Relaxed point defects in Na2MgH4 (I4/mmm)

Each is one defect in a periodic cell, named by the atoms that it adds and removes. Nearby atoms may have rearranged, and its site needn't be the most stable one. Unless it was free, the lattice is the bulk crystal's, which may come from another functional.

Ca in place of one Na atom (CaH36Mg9Na17, charge +1), relaxed in r2SCAN+rVV10:
63
Lattice="-5.6381 -5.6381 -6.0093 -5.6381 5.6381 -6.0093 5.6381 -5.6381 -6.0093" pbc="T T T"
H -3.949 -3.946 -13.984
Na -1.86 -5.639 -13.81
Na -5.638 -1.861 -13.809
Na -1.822 -1.823 -13.804
Ca -5.642 -5.631 -13.668
H -1.89 -7.49 -12.087
H -1.891 -3.779 -12.095
H -7.492 -1.89 -12.083
H -3.795 -1.889 -12.078
H -0.002 -9.398 -11.964
H -3.886 -5.639 -12.028
H -5.638 -3.884 -12.027
Mg -3.75 -3.747 -11.986
H 0.003 -1.879 -11.967
H -9.398 -0.001 -11.968
H -1.879 -0.006 -11.972
Mg 0 -0.001 -11.964
Na -1.812 -5.639 -10.217
Na -9.393 -1.881 -10.221
Na -1.882 -1.883 -10.221
Na -5.639 -1.811 -10.218
H -0.001 -7.456 -10.059
H -0.007 -3.814 -10.059
H -7.465 -0.001 -10.057
H -3.811 0.004 -10.058
H -3.716 -7.558 -10.033
H -3.711 -3.718 -10.034
H -0.002 -0.003 -9.973
H -1.942 -5.64 -7.996
H 1.939 -5.641 -7.997
H -5.636 -1.949 -7.997
H -1.693 -1.692 -7.973
H 1.689 -1.692 -7.974
H -1.695 1.69 -7.973
H -5.633 1.945 -7.998
Na -3.815 -3.817 -7.796
Na -0.002 -3.779 -7.8
Na 3.816 -3.817 -7.796
Na -3.779 0 -7.801
Na -3.815 3.814 -7.795
H -0.001 -5.633 -6.067
H -1.857 -3.749 -6.072
H 1.858 -3.749 -6.076
H -3.749 -1.85 -6.075
H -5.642 0 -6.08
H -3.749 1.851 -6.071
Mg -1.877 -5.639 -6.032
Mg 1.875 -5.639 -6.032
Mg -5.639 -1.876 -6.034
Mg -1.891 -1.891 -5.975
Mg 1.89 -1.891 -5.976
H 0 -1.758 -6.024
H -1.751 -0.001 -6.014
Mg -5.639 1.876 -6.035
Mg -1.89 1.889 -5.974
Na -3.757 -3.758 -4.212
Na 0 -3.83 -4.209
Na 3.756 -3.76 -4.211
Na -3.828 -0.001 -4.208
Na 0.002 -0.006 -4.199
H -1.922 -1.923 -4.022
H -1.922 1.923 -4.022
H 0.001 0.001 -1.946
